Relaxed structures from a DFT study of Mg at the Σ13 (510)[001] symmetric tilt grain boundary in bcc Mo

They can include metastable forms and reference structures, such as a clean host or a free molecule. Learned potentials proposed many of the starting structures, and made any amorphous part.

A periodic cell (MgMo125), relaxed in r2SCAN with the first 18 atoms held:
126
Lattice="4.7262 8.0329 0 -4.7262 8.0329 0 0 0 26.3832" pbc="T T T"
Mo -3.151 6.823 0
Mo 0 6.823 0
Mo 3.151 6.823 0
Mo -3.151 9.971 0
Mo 0 9.97 0
Mo 3.151 9.97 0
Mo 0 3.778 1.269
Mo -1.575 11.81 1.269
Mo 1.575 11.81 1.269
Mo 0 0.577 1.606
Mo -1.575 8.61 1.606
Mo 1.575 8.61 1.606
Mo 0 0.577 24.777
Mo -1.575 8.61 24.777
Mo 1.575 8.61 24.777
Mo 0 3.778 25.114
Mo -1.575 11.81 25.114
Mo 1.575 11.81 25.114
Mo -1.576 5.631 2.186
Mo 1.574 5.63 2.188
Mo -0.001 13.664 2.187
Mo -3.152 10.492 2.97
Mo -0.001 10.493 2.974
Mo 3.15 10.493 2.974
Mo -3.152 7.409 3.449
Mo 0 7.409 3.446
Mo 3.149 7.409 3.446
Mo -0.002 4.349 4.164
Mo -1.576 12.382 4.164
Mo 1.574 12.38 4.161
Mo -0.002 1.223 4.729
Mo -1.576 9.256 4.729
Mo 1.574 9.257 4.733
Mo -1.577 6.181 5.319
Mo 1.573 6.184 5.322
Mo -0.002 14.214 5.319
Mo -1.579 3.089 5.984
Mo 1.572 3.087 5.973
Mo -0.003 11.121 5.984
Mo -3.154 8.036 6.586
Mo -0.003 8.033 6.581
Mo 3.148 8.034 6.581
Mo -0.004 4.952 7.193
Mo -1.579 12.985 7.193
Mo 1.572 12.985 7.189
Mo -0.005 1.852 7.83
Mo -1.579 9.886 7.829
Mo 1.571 9.888 7.851
Mo -1.578 6.807 8.429
Mo 1.572 6.814 8.444
Mo -0.005 14.84 8.43
Mo -1.58 3.692 9.018
Mo 1.571 3.688 8.993
Mo -0.003 11.725 9.017
Mo -3.155 8.646 9.718
Mo -0.001 8.66 9.712
Mo 3.142 8.66 9.712
Mo -3.157 5.565 10.207
Mo -0.005 5.582 10.21
Mo 3.143 5.582 10.21
Mo -0.026 2.418 10.909
Mo -1.566 10.453 10.907
Mo 1.567 10.429 10.991
Mo -1.549 7.447 11.547
Mo -0.029 15.478 11.548
Mo 1.574 7.468 11.597
Mo -1.594 4.243 11.933
Mo 1.561 4.271 11.902
Mo -0.008 12.274 11.931
Mo -3.149 6.139 13.193
Mo -0.004 6.08 13.192
Mo 3.16 6.078 13.192
Mo -0.018 9.221 13.19
Mo 3.17 9.217 13.193
Mg -3.149 9.367 13.191
Mo -1.565 4.242 14.452
Mo 1.59 4.271 14.484
Mo 0.019 12.276 14.453
Mo -1.541 7.446 14.836
Mo 1.583 7.469 14.787
Mo -0.021 15.479 14.837
Mo 1.586 10.429 15.393
Mo -0.007 2.418 15.475
Mo -1.548 10.452 15.475
Mo -3.142 5.563 16.176
Mo 0.009 5.582 16.174
Mo 3.158 5.582 16.175
Mo -3.144 8.645 16.664
Mo 0.01 8.659 16.672
Mo 3.154 8.659 16.672
Mo -1.568 3.693 17.367
Mo 1.583 3.688 17.392
Mo 0.008 11.724 17.368
Mo 1.582 6.815 17.94
Mo -1.569 6.809 17.955
Mo 0.005 14.841 17.955
Mo 1.581 9.888 18.533
Mo 0.005 1.853 18.554
Mo -1.569 9.886 18.555
Mo 0.005 4.952 19.19
Mo -1.57 12.986 19.19
Mo 1.581 12.985 19.194
Mo -3.146 8.035 19.797
Mo 0.005 8.033 19.802
Mo 3.156 8.033 19.803
Mo -1.57 3.088 20.4
Mo 1.581 3.087 20.411
Mo 0.005 11.121 20.401
Mo -1.57 6.18 21.066
Mo 1.581 6.183 21.063
Mo 0.005 14.213 21.065
Mo 1.58 9.256 21.65
Mo 0.004 1.222 21.654
Mo -1.57 9.255 21.654
Mo 0.004 4.349 22.219
Mo -1.571 12.381 22.219
Mo 1.58 12.381 22.222
Mo -3.148 7.41 22.935
Mo 0.003 7.41 22.938
Mo 3.153 7.41 22.938
Mo -3.148 10.493 23.414
Mo 0.003 10.493 23.41
Mo 3.154 10.494 23.41
Mo -1.574 5.631 24.198
Mo 1.577 5.63 24.196
Mo 0.001 13.663 24.197

A periodic cell (MgMo125), relaxed in r2SCAN with the first 18 atoms held:
126
Lattice="4.7262 8.0329 0 -4.7262 8.0329 0 0 0 26.3832" pbc="T T T"
Mo -3.151 6.823 0
Mo 0 6.823 0
Mo 3.151 6.823 0
Mo -3.151 9.971 0
Mo 0 9.97 0
Mo 3.151 9.97 0
Mo 0 3.778 1.269
Mo -1.575 11.81 1.269
Mo 1.575 11.81 1.269
Mo 0 0.577 1.606
Mo -1.575 8.61 1.606
Mo 1.575 8.61 1.606
Mo 0 0.577 24.777
Mo -1.575 8.61 24.777
Mo 1.575 8.61 24.777
Mo 0 3.778 25.114
Mo -1.575 11.81 25.114
Mo 1.575 11.81 25.114
Mo -1.576 5.63 2.195
Mo 1.575 5.63 2.196
Mo -0.001 13.663 2.19
Mo -3.152 10.494 2.976
Mo -0.001 10.494 2.977
Mo 3.15 10.495 2.976
Mo -3.151 7.411 3.451
Mo 0 7.411 3.457
Mo 3.15 7.411 3.451
Mo -0.001 4.349 4.167
Mo -1.577 12.381 4.172
Mo 1.576 12.382 4.172
Mo -0.001 1.232 4.744
Mo -1.577 9.259 4.737
Mo 1.575 9.259 4.737
Mo -1.576 6.184 5.336
Mo 1.573 6.185 5.336
Mo -0.001 14.22 5.324
Mo -1.578 3.088 5.985
Mo 1.574 3.089 5.985
Mo -0.002 11.122 5.993
Mo -3.154 8.034 6.582
Mo -0.002 8.04 6.596
Mo 3.15 8.033 6.582
Mo -0.002 4.951 7.195
Mo -1.578 12.984 7.2
Mo 1.573 12.985 7.2
Mo -0.004 1.861 7.873
Mo -1.578 9.892 7.854
Mo 1.571 9.893 7.854
Mo -0.003 14.843 8.439
Mo -1.575 6.826 8.452
Mo 1.569 6.825 8.451
Mo -1.59 3.703 9.014
Mo 1.582 3.704 9.014
Mo -0.004 11.723 9.02
Mo -3.131 8.631 9.69
Mo 3.126 8.631 9.69
Mo -0.003 8.67 9.743
Mo -3.161 5.583 10.215
Mo -0.004 5.577 10.216
Mo 3.151 5.583 10.214
Mo -1.613 10.453 10.994
Mo 1.598 10.452 10.994
Mg -0.007 2.335 11.109
Mo -1.574 7.486 11.591
Mo 1.574 7.487 11.592
Mo 0 15.522 11.585
Mo -1.645 4.345 11.93
Mo 1.623 4.345 11.931
Mo -0.01 12.287 11.902
Mo -3.16 6.094 13.195
Mo 0.003 6.107 13.19
Mo 3.166 6.092 13.195
Mo 0.001 9.253 13.2
Mo -3.115 9.21 13.33
Mo 3.117 9.207 13.332
Mo 0.014 12.281 14.443
Mo -1.552 4.254 14.451
Mo 1.581 4.253 14.453
Mo -1.565 7.452 14.802
Mo 1.581 7.451 14.803
Mo 0.007 15.472 14.829
Mo 0.011 2.385 15.383
Mo -1.564 10.434 15.393
Mo 1.585 10.433 15.392
Mo -3.144 5.564 16.168
Mo 0.008 5.563 16.172
Mo 3.161 5.564 16.168
Mo -3.143 8.648 16.66
Mo 0.007 8.65 16.652
Mo 3.158 8.649 16.66
Mo -1.567 3.681 17.357
Mo 1.581 3.681 17.358
Mo 0.007 11.71 17.363
Mo -1.57 6.802 17.936
Mo 1.581 6.802 17.936
Mo 0.006 14.834 17.942
Mo 0.006 1.846 18.524
Mo -1.57 9.879 18.529
Mo 1.582 9.879 18.529
Mo 0.006 4.941 19.185
Mo -1.57 12.975 19.183
Mo 1.582 12.975 19.182
Mo -3.146 8.026 19.793
Mo 0.005 8.026 19.791
Mo 3.155 8.027 19.793
Mo -1.57 3.08 20.394
Mo 1.581 3.08 20.394
Mo 0.005 11.112 20.396
Mo -1.571 6.177 21.056
Mo 1.58 6.177 21.056
Mo 0.005 14.21 21.058
Mo 0.004 1.219 21.644
Mo -1.571 9.251 21.646
Mo 1.58 9.251 21.646
Mo 0.004 4.343 22.215
Mo -1.572 12.376 22.213
Mo 1.579 12.377 22.213
Mo -3.148 7.407 22.932
Mo 0.003 7.407 22.931
Mo 3.154 7.407 22.932
Mo -3.148 10.491 23.407
Mo 0.003 10.491 23.408
Mo 3.153 10.492 23.407
Mo -1.574 5.629 24.192
Mo 1.577 5.629 24.192
Mo 0.002 13.662 24.193

A periodic cell (MgMo125), relaxed in r2SCAN with the first 18 atoms held:
126
Lattice="4.7262 8.0329 0 -4.7262 8.0329 0 0 0 26.3832" pbc="T T T"
Mo -3.151 6.823 0
Mo 0 6.823 0
Mo 3.151 6.823 0
Mo -3.151 9.971 0
Mo 0 9.97 0
Mo 3.151 9.97 0
Mo 0 3.778 1.269
Mo -1.575 11.81 1.269
Mo 1.575 11.81 1.269
Mo 0 0.577 1.606
Mo -1.575 8.61 1.606
Mo 1.575 8.61 1.606
Mo 0 0.577 24.777
Mo -1.575 8.61 24.777
Mo 1.575 8.61 24.777
Mo 0 3.778 25.114
Mo -1.575 11.81 25.114
Mo 1.575 11.81 25.114
Mo -1.575 5.628 2.199
Mo 1.575 5.63 2.191
Mo -0.001 13.662 2.197
Mo -3.151 10.493 2.98
Mo 0 10.49 2.975
Mo 3.15 10.49 2.975
Mo -3.151 7.407 3.447
Mo 0 7.407 3.457
Mo 3.152 7.407 3.457
Mo 0 4.343 4.172
Mo -1.577 12.377 4.171
Mo 1.575 12.377 4.173
Mo 0.001 1.219 4.738
Mo -1.577 9.252 4.737
Mo 1.575 9.253 4.742
Mo -1.574 6.177 5.338
Mo 1.574 6.176 5.324
Mo -0.002 14.21 5.336
Mo -1.577 3.079 5.99
Mo 1.573 3.089 6.006
Mo -0.002 11.112 5.989
Mo -3.153 8.033 6.588
Mo -0.003 8.027 6.601
Mo 3.149 8.027 6.601
Mo 0.001 4.94 7.2
Mo -1.579 12.974 7.2
Mo 1.574 12.976 7.208
Mo 0 1.841 7.845
Mo -1.579 9.874 7.846
Mo 1.573 9.883 7.864
Mo 1.574 6.795 8.44
Mo -1.579 6.802 8.452
Mo 0 14.835 8.452
Mo -1.577 3.683 9.022
Mo -0.004 11.716 9.021
Mo 1.572 3.681 9.082
Mo -3.153 8.64 9.737
Mo -0.001 8.66 9.736
Mo 3.147 8.661 9.736
Mo -3.155 5.547 10.226
Mo -0.026 5.592 10.204
Mo 3.167 5.594 10.202
Mo -0.03 2.346 10.943
Mo -1.556 10.38 10.943
Mo 1.569 10.418 10.999
Mo -1.587 7.438 11.587
Mo 1.576 7.427 11.57
Mo 0.011 15.471 11.588
Mo -1.564 4.21 11.93
Mg 1.57 4.226 11.928
Mo -0.029 12.245 11.927
Mo -3.149 6.069 13.188
Mo -0.004 6.121 13.194
Mo 3.159 6.122 13.194
Mo -3.15 9.19 13.177
Mo 0.006 9.268 13.225
Mo 3.146 9.268 13.224
Mo -1.557 4.263 14.453
Mo 1.585 4.293 14.51
Mo 0.004 12.295 14.452
Mo -1.575 7.454 14.793
Mo 1.581 7.47 14.788
Mo 0.013 15.485 14.794
Mo 0.014 2.407 15.374
Mo -1.574 10.441 15.374
Mo 1.583 10.448 15.382
Mo -3.145 5.581 16.17
Mo 0.015 5.571 16.169
Mo 3.148 5.572 16.168
Mo 0.004 8.659 16.639
Mo 3.157 8.659 16.64
Mo -3.146 8.668 16.651
Mo -1.57 3.691 17.359
Mo 1.58 3.693 17.381
Mo 0.004 11.724 17.359
Mo -1.571 6.818 17.933
Mo 1.58 6.82 17.933
Mo 0.004 14.851 17.933
Mo 0.005 1.856 18.518
Mo -1.572 9.889 18.519
Mo 1.58 9.889 18.52
Mo 0.002 4.953 19.182
Mo -1.571 12.986 19.181
Mo 1.579 12.985 19.181
Mo -3.147 8.035 19.785
Mo 0.004 8.038 19.788
Mo 3.154 8.039 19.788
Mo -1.572 3.09 20.392
Mo 1.579 3.086 20.399
Mo 0.005 11.122 20.393
Mo -1.572 6.186 21.054
Mo 1.58 6.186 21.052
Mo 0.004 14.218 21.054
Mo 0.002 1.226 21.641
Mo -1.571 9.26 21.641
Mo 1.579 9.259 21.642
Mo 0.002 4.35 22.213
Mo -1.572 12.383 22.212
Mo 1.578 12.382 22.21
Mo -3.149 7.412 22.926
Mo 0.002 7.412 22.929
Mo 3.153 7.413 22.929
Mo -3.149 10.495 23.408
Mo 0.002 10.495 23.407
Mo 3.153 10.495 23.406
Mo -1.575 5.631 24.19
Mo 1.577 5.631 24.189
Mo 0.001 13.663 24.189

A periodic cell (MgMo125), relaxed in r2SCAN with the first 18 atoms held:
126
Lattice="4.7262 8.0329 0 -4.7262 8.0329 0 0 0 26.3832" pbc="T T T"
Mo -3.151 6.823 0
Mo 0 6.823 0
Mo 3.151 6.823 0
Mo -3.151 9.971 0
Mo 0 9.97 0
Mo 3.151 9.97 0
Mo 0 3.778 1.269
Mo -1.575 11.81 1.269
Mo 1.575 11.81 1.269
Mo 0 0.577 1.606
Mo -1.575 8.61 1.606
Mo 1.575 8.61 1.606
Mo 0 0.577 24.777
Mo -1.575 8.61 24.777
Mo 1.575 8.61 24.777
Mo 0 3.778 25.114
Mo -1.575 11.81 25.114
Mo 1.575 11.81 25.114
Mo -1.575 5.63 2.191
Mo 1.575 5.629 2.197
Mo 0 13.663 2.192
Mo -3.152 10.492 2.97
Mo -0.003 10.492 2.981
Mo 3.153 10.492 2.981
Mo -3.151 7.413 3.458
Mo -0.001 7.407 3.451
Mo 3.151 7.407 3.451
Mo -0.001 4.344 4.175
Mo -1.577 12.377 4.175
Mo 1.574 12.383 4.162
Mo 0 1.218 4.732
Mo -1.576 9.252 4.733
Mo 1.575 9.258 4.745
Mo -1.577 6.176 5.32
Mo 1.573 6.182 5.336
Mo -0.004 14.209 5.32
Mo -1.58 3.085 5.996
Mo 1.573 3.08 5.98
Mo -0.001 11.117 5.996
Mo -3.153 8.03 6.616
Mo 0.003 8.034 6.59
Mo 3.142 8.034 6.59
Mo -0.002 4.957 7.202
Mo -1.579 12.99 7.202
Mo 1.573 12.969 7.198
Mo -0.033 1.875 7.824
Mo -1.551 9.909 7.824
Mo 1.571 9.879 7.867
Mo -1.545 6.781 8.419
Mo -0.035 14.813 8.419
Mo 1.572 6.803 8.456
Mo 1.571 3.65 9.031
Mo -1.583 3.685 9.031
Mo -0.002 11.718 9.032
Mg -3.154 8.653 9.719
Mo -0.028 8.658 9.745
Mo 3.172 8.658 9.745
Mo -3.156 5.62 10.205
Mo -0.002 5.568 10.215
Mo 3.142 5.568 10.215
Mo 1.568 10.445 10.983
Mo -0.041 2.423 11.06
Mo -1.551 10.456 11.062
Mo -1.542 7.445 11.629
Mo 1.575 7.467 11.584
Mo -0.033 15.477 11.629
Mo -1.599 4.252 11.928
Mo 1.564 4.263 11.925
Mo 0.001 12.284 11.929
Mo -3.149 6.119 13.203
Mo 0.004 6.103 13.19
Mo 3.151 6.103 13.19
Mo -3.152 9.257 13.213
Mo 0.001 9.255 13.208
Mo 3.15 9.255 13.208
Mo -1.566 4.256 14.456
Mo 1.589 4.255 14.463
Mo 0.017 12.29 14.458
Mo -1.569 7.456 14.815
Mo 1.583 7.463 14.802
Mo 0.008 15.489 14.815
Mo 0.012 2.408 15.388
Mo -1.567 10.441 15.39
Mo 1.585 10.44 15.393
Mo -3.143 5.573 16.176
Mo 0.008 5.574 16.168
Mo 3.158 5.574 16.168
Mo -3.145 8.658 16.65
Mo 0.006 8.659 16.653
Mo 3.157 8.659 16.654
Mo -1.569 3.689 17.364
Mo 1.582 3.688 17.367
Mo 0.007 11.722 17.365
Mo -1.57 6.812 17.938
Mo 1.581 6.812 17.935
Mo 0.005 14.845 17.938
Mo 0.004 1.854 18.525
Mo -1.57 9.886 18.525
Mo 1.581 9.886 18.525
Mo 0.005 4.95 19.183
Mo -1.57 12.984 19.183
Mo 1.58 12.982 19.185
Mo -3.146 8.033 19.791
Mo 0.006 8.034 19.792
Mo 3.156 8.034 19.792
Mo -1.57 3.086 20.396
Mo 1.581 3.085 20.397
Mo 0.005 11.118 20.396
Mo -1.571 6.182 21.056
Mo 1.58 6.182 21.055
Mo 0.005 14.215 21.056
Mo 0.004 1.223 21.644
Mo -1.572 9.256 21.644
Mo 1.579 9.257 21.644
Mo 0.004 4.347 22.213
Mo -1.571 12.38 22.214
Mo 1.58 12.381 22.215
Mo -3.148 7.411 22.931
Mo 0.003 7.41 22.93
Mo 3.153 7.411 22.931
Mo -3.148 10.494 23.408
Mo 0.002 10.493 23.408
Mo 3.154 10.494 23.408
Mo -1.574 5.631 24.192
Mo 1.577 5.63 24.189
Mo 0.001 13.664 24.191

A periodic cell (MgMo125), relaxed in r2SCAN with the first 18 atoms held:
126
Lattice="4.7262 8.0329 0 -4.7262 8.0329 0 0 0 26.3832" pbc="T T T"
Mo -3.151 6.823 0
Mo 0 6.823 0
Mo 3.151 6.823 0
Mo -3.151 9.971 0
Mo 0 9.97 0
Mo 3.151 9.97 0
Mo 0 3.778 1.269
Mo -1.575 11.81 1.269
Mo 1.575 11.81 1.269
Mo 0 0.577 1.606
Mo -1.575 8.61 1.606
Mo 1.575 8.61 1.606
Mo 0 0.577 24.777
Mo -1.575 8.61 24.777
Mo 1.575 8.61 24.777
Mo 0 3.778 25.114
Mo -1.575 11.81 25.114
Mo 1.575 11.81 25.114
Mo -1.576 5.632 2.198
Mo 1.573 5.632 2.198
Mo -0.001 13.666 2.197
Mo -3.154 10.495 2.978
Mo -0.001 10.498 2.98
Mo 3.151 10.496 2.978
Mo -0.001 7.415 3.447
Mo -3.15 7.415 3.461
Mo 3.149 7.415 3.461
Mo -0.002 4.361 4.18
Mo -1.579 12.385 4.172
Mo 1.575 12.385 4.172
Mo -0.002 1.239 4.736
Mo -1.577 9.265 4.748
Mo 1.573 9.265 4.748
Mo -1.574 6.187 5.326
Mo 1.569 6.187 5.326
Mo -0.003 14.225 5.338
Mo -1.579 3.094 5.99
Mo 1.571 3.094 5.99
Mo -0.004 11.132 5.998
Mo -3.158 8.047 6.602
Mo -0.004 8.039 6.585
Mo 3.15 8.046 6.603
Mo -0.004 4.961 7.246
Mo -1.577 12.995 7.2
Mo 1.569 12.995 7.199
Mo -0.005 1.853 7.868
Mo -1.579 9.912 7.865
Mo 1.569 9.913 7.864
Mo -1.61 6.853 8.405
Mo 1.6 6.852 8.406
Mo -0.005 14.848 8.456
Mo -1.605 3.675 9.02
Mo 1.594 3.676 9.02
Mo -0.005 11.733 9.033
Mo -0.005 8.644 9.742
Mo -3.161 8.662 9.736
Mo 3.151 8.662 9.737
Mo -3.139 5.581 10.214
Mg -0.007 5.644 10.22
Mo 3.127 5.581 10.214
Mo -0.009 2.411 10.982
Mo -1.58 10.44 11.006
Mo 1.563 10.44 11.006
Mo -1.602 7.499 11.614
Mo 1.597 7.497 11.614
Mo -0.002 15.503 11.59
Mo -1.594 4.216 11.941
Mo 1.569 4.215 11.939
Mo -0.014 12.289 11.928
Mo 0.001 6.07 13.139
Mo -3.152 6.096 13.187
Mo 3.154 6.096 13.187
Mo -3.147 9.243 13.2
Mo 0 9.242 13.22
Mo 3.146 9.241 13.201
Mo -1.573 4.234 14.447
Mo 1.598 4.234 14.445
Mo 0.014 12.278 14.451
Mo -1.564 7.43 14.801
Mo 1.577 7.431 14.802
Mo 0.006 15.48 14.799
Mo 0.01 2.394 15.39
Mo -1.561 10.416 15.39
Mo 1.582 10.417 15.391
Mo -3.144 5.561 16.16
Mo 0.007 5.566 16.151
Mo 3.158 5.56 16.159
Mo -3.145 8.645 16.642
Mo 0.005 8.642 16.644
Mo 3.156 8.644 16.642
Mo -1.568 3.68 17.356
Mo 1.58 3.68 17.356
Mo 0.006 11.709 17.359
Mo -1.57 6.8 17.93
Mo 1.58 6.799 17.93
Mo 0.005 14.835 17.929
Mo 0.005 1.844 18.522
Mo -1.57 9.875 18.519
Mo 1.58 9.875 18.52
Mo 0.004 4.941 19.174
Mo -1.571 12.973 19.176
Mo 1.58 12.973 19.176
Mo -3.146 8.025 19.784
Mo 0.005 8.025 19.785
Mo 3.155 8.025 19.783
Mo -1.57 3.078 20.39
Mo 1.58 3.078 20.39
Mo 0.005 11.111 20.391
Mo -1.571 6.175 21.051
Mo 1.58 6.175 21.05
Mo 0.005 14.209 21.051
Mo 0.004 1.218 21.641
Mo -1.572 9.252 21.64
Mo 1.579 9.251 21.64
Mo 0.003 4.343 22.209
Mo -1.573 12.376 22.21
Mo 1.579 12.376 22.21
Mo -3.148 7.407 22.928
Mo 0.002 7.407 22.928
Mo 3.153 7.407 22.927
Mo -3.149 10.49 23.406
Mo 0.003 10.49 23.405
Mo 3.154 10.491 23.406
Mo -1.574 5.629 24.187
Mo 1.577 5.628 24.187
Mo 0.001 13.662 24.188

A periodic cell (MgMo125), relaxed in r2SCAN with the first 18 atoms held:
126
Lattice="4.7262 8.0329 0 -4.7262 8.0329 0 0 0 26.3832" pbc="T T T"
Mo -3.151 6.823 0
Mo 0 6.823 0
Mo 3.151 6.823 0
Mo -3.151 9.971 0
Mo 0 9.97 0
Mo 3.151 9.97 0
Mo 0 3.778 1.269
Mo -1.575 11.81 1.269
Mo 1.575 11.81 1.269
Mo 0 0.577 1.606
Mo -1.575 8.61 1.606
Mo 1.575 8.61 1.606
Mo 0 0.577 24.777
Mo -1.575 8.61 24.777
Mo 1.575 8.61 24.777
Mo 0 3.778 25.114
Mo -1.575 11.81 25.114
Mo 1.575 11.81 25.114
Mo -1.575 5.631 2.197
Mo 1.575 5.631 2.198
Mo -0.001 13.664 2.197
Mo -3.153 10.495 2.98
Mo -0.001 10.495 2.98
Mo 3.151 10.495 2.98
Mo -3.151 7.412 3.459
Mo -0.001 7.411 3.455
Mo 3.15 7.412 3.46
Mo -0.001 4.35 4.178
Mo -1.576 12.383 4.173
Mo 1.574 12.383 4.173
Mo -0.001 1.226 4.74
Mo -1.577 9.261 4.746
Mo 1.575 9.261 4.746
Mo -1.576 6.185 5.336
Mo 1.572 6.185 5.336
Mo -0.002 14.219 5.336
Mo -1.577 3.089 5.999
Mo 1.57 3.089 5.999
Mo -0.003 11.122 5.996
Mo -3.152 8.039 6.605
Mo -0.003 8.036 6.597
Mo 3.146 8.038 6.606
Mo -0.003 4.96 7.225
Mo -1.58 12.984 7.205
Mo 1.574 12.985 7.205
Mo -0.004 1.861 7.859
Mo -1.579 9.888 7.869
Mo 1.57 9.889 7.868
Mo -1.574 6.811 8.454
Mo 1.566 6.811 8.453
Mo -0.004 14.848 8.459
Mo -1.582 3.696 9.036
Mo 1.572 3.696 9.036
Mo -0.005 11.731 9.03
Mo -3.157 8.667 9.746
Mo -0.005 8.655 9.736
Mo 3.148 8.668 9.746
Mo -3.159 5.58 10.216
Mo 3.147 5.581 10.215
Mo -0.006 5.575 10.279
Mo -0.008 2.392 11.007
Mo -1.578 10.447 10.988
Mo 1.56 10.448 10.988
Mo -1.603 7.488 11.562
Mo 1.6 7.489 11.56
Mo -0.002 15.49 11.593
Mo -1.609 4.222 11.94
Mo 1.587 4.223 11.936
Mo -0.014 12.293 11.928
Mo -3.141 6.097 13.192
Mg 0.002 6.089 13.192
Mo 3.142 6.098 13.192
Mo -3.159 9.238 13.193
Mo -0.001 9.191 13.189
Mo 3.157 9.237 13.191
Mo -1.586 4.223 14.448
Mo 1.61 4.224 14.445
Mo 0.015 12.293 14.455
Mo -1.595 7.488 14.824
Mo 1.607 7.489 14.823
Mo 0.006 15.49 14.791
Mo 0.01 2.392 15.375
Mo -1.559 10.448 15.393
Mo 1.579 10.447 15.396
Mo 0.008 5.575 16.105
Mo -3.146 5.58 16.169
Mo 3.161 5.579 16.168
Mo -3.147 8.666 16.636
Mo 0.005 8.654 16.647
Mo 3.159 8.666 16.638
Mo -1.57 3.695 17.348
Mo 1.583 3.696 17.348
Mo 0.006 11.731 17.354
Mo -1.565 6.812 17.931
Mo 1.575 6.812 17.93
Mo 0.005 14.849 17.925
Mo 0.005 1.862 18.525
Mo -1.57 9.888 18.514
Mo 1.58 9.889 18.515
Mo 0.005 4.96 19.158
Mo -1.572 12.984 19.178
Mo 1.582 12.984 19.179
Mo -3.145 8.038 19.778
Mo 0.005 8.036 19.787
Mo 3.154 8.038 19.778
Mo -1.57 3.088 20.385
Mo 1.578 3.088 20.385
Mo 0.004 11.121 20.388
Mo -1.57 6.184 21.048
Mo 1.578 6.184 21.048
Mo 0.004 14.218 21.049
Mo 0.004 1.225 21.643
Mo -1.572 9.26 21.637
Mo 1.58 9.259 21.637
Mo 0.004 4.349 22.204
Mo -1.571 12.383 22.21
Mo 1.579 12.383 22.211
Mo -3.148 7.413 22.924
Mo 0.003 7.412 22.929
Mo 3.153 7.413 22.924
Mo -3.15 10.495 23.403
Mo 0.002 10.495 23.403
Mo 3.154 10.496 23.403
Mo -1.574 5.631 24.186
Mo 1.577 5.63 24.185
Mo 0.001 13.664 24.186

A slab (MgMo125), relaxed in r2SCAN with the first 18 atoms held:
126
Lattice="4.7262 8.0329 0 -4.7262 8.0329 0 0 0 38.15" pbc="T T F"
Mo -0.001 0.581 16.855
Mo -1.576 8.614 16.855
Mo 1.574 8.614 16.855
Mo -0.001 3.778 17.191
Mo -1.576 11.811 17.191
Mo 1.574 11.811 17.191
Mo -3.152 6.834 18.464
Mo -0.001 6.834 18.464
Mo 3.15 6.834 18.464
Mo -3.152 9.975 18.459
Mo -0.001 9.975 18.459
Mo 3.15 9.975 18.459
Mo -0.001 3.777 19.731
Mo -1.576 11.81 19.731
Mo 1.574 11.81 19.731
Mo -0.001 0.579 20.065
Mo -1.576 8.612 20.065
Mo 1.574 8.612 20.065
Mo -1.575 4.22 6.506
Mo 1.575 4.222 6.506
Mo 0 12.254 6.506
Mo -1.574 7.399 7.109
Mo 1.576 7.395 7.108
Mo -0.002 15.431 7.109
Mo 0 2.529 7.528
Mo -1.575 10.562 7.528
Mo 1.575 10.562 7.527
Mo -3.151 5.58 8.119
Mo 0 5.58 8.119
Mo 3.151 5.58 8.12
Mo -3.151 8.635 8.734
Mo 0 8.635 8.734
Mo 3.151 8.635 8.734
Mo -1.576 3.692 9.407
Mo 1.575 3.692 9.407
Mo 0 11.725 9.407
Mo -1.576 6.796 10.055
Mo 1.575 6.796 10.055
Mo 0 14.829 10.055
Mo 0 1.841 10.617
Mo -1.576 9.874 10.617
Mo 1.575 9.874 10.617
Mo 0 4.948 11.226
Mo -1.575 12.981 11.226
Mo 1.575 12.981 11.226
Mo -3.151 8.03 11.87
Mo 0 8.03 11.87
Mo 3.15 8.03 11.87
Mo -1.576 3.089 12.464
Mo 1.575 3.089 12.464
Mo 0 11.121 12.464
Mo -1.576 6.181 13.141
Mo 1.575 6.181 13.141
Mo -0.001 14.214 13.141
Mo 0 1.228 13.719
Mo -1.576 9.261 13.719
Mo 1.575 9.261 13.719
Mo -0.001 4.35 14.28
Mo -1.576 12.383 14.28
Mo 1.575 12.383 14.28
Mo -3.151 7.412 15.007
Mo -0.001 7.413 15.007
Mo 3.15 7.413 15.007
Mo -3.151 10.496 15.479
Mo -0.001 10.496 15.478
Mo 3.15 10.496 15.479
Mo -1.576 5.632 16.27
Mo 1.575 5.632 16.269
Mo -0.001 13.665 16.269
Mo -1.576 5.63 20.656
Mo 1.574 5.63 20.655
Mo -0.002 13.663 20.656
Mo -3.152 10.497 21.433
Mo -0.002 10.499 21.439
Mo 3.15 10.499 21.439
Mo -3.152 7.412 21.915
Mo -0.001 7.412 21.908
Mo 3.15 7.412 21.908
Mo -0.001 4.351 22.643
Mo -1.577 12.384 22.644
Mo 1.574 12.383 22.634
Mo -0.001 1.228 23.198
Mo -1.578 9.261 23.198
Mo 1.574 9.26 23.196
Mo -1.578 6.184 23.794
Mo 1.574 6.186 23.795
Mo -0.001 14.217 23.794
Mo -1.575 3.097 24.468
Mo 1.574 3.097 24.456
Mo -0.003 11.13 24.468
Mo -0.002 8.029 25.033
Mo 3.15 8.029 25.033
Mo -3.152 8.04 25.06
Mo -0.001 4.948 25.687
Mo -1.578 12.981 25.687
Mo 1.574 12.989 25.667
Mo 0 1.854 26.298
Mo -1.579 9.887 26.298
Mo 1.574 9.89 26.297
Mo -1.58 6.8 26.906
Mo 1.574 6.805 26.912
Mo 0.001 14.833 26.906
Mo -1.58 3.702 27.54
Mo 1.574 3.695 27.541
Mo 0.001 11.735 27.54
Mo -0.007 8.651 28.108
Mo 3.154 8.651 28.108
Mo -3.153 8.657 28.176
Mo -3.153 5.544 28.731
Mo -0.003 5.56 28.741
Mo 3.15 5.56 28.742
Mo -0.021 2.474 29.415
Mo -1.558 10.507 29.415
Mo 1.574 10.485 29.433
Mo -1.566 7.426 30.015
Mo 1.574 7.42 30.034
Mo -0.013 15.459 30.015
Mo -1.577 4.387 30.613
Mo 1.574 4.372 30.628
Mo -0.002 12.42 30.614
Mo -0.037 9.27 31.032
Mo 3.184 9.271 31.032
Mg -3.153 9.35 31.541
Mo -3.153 6.112 31.61
Mo 0.014 6.075 31.634
Mo 3.133 6.075 31.634
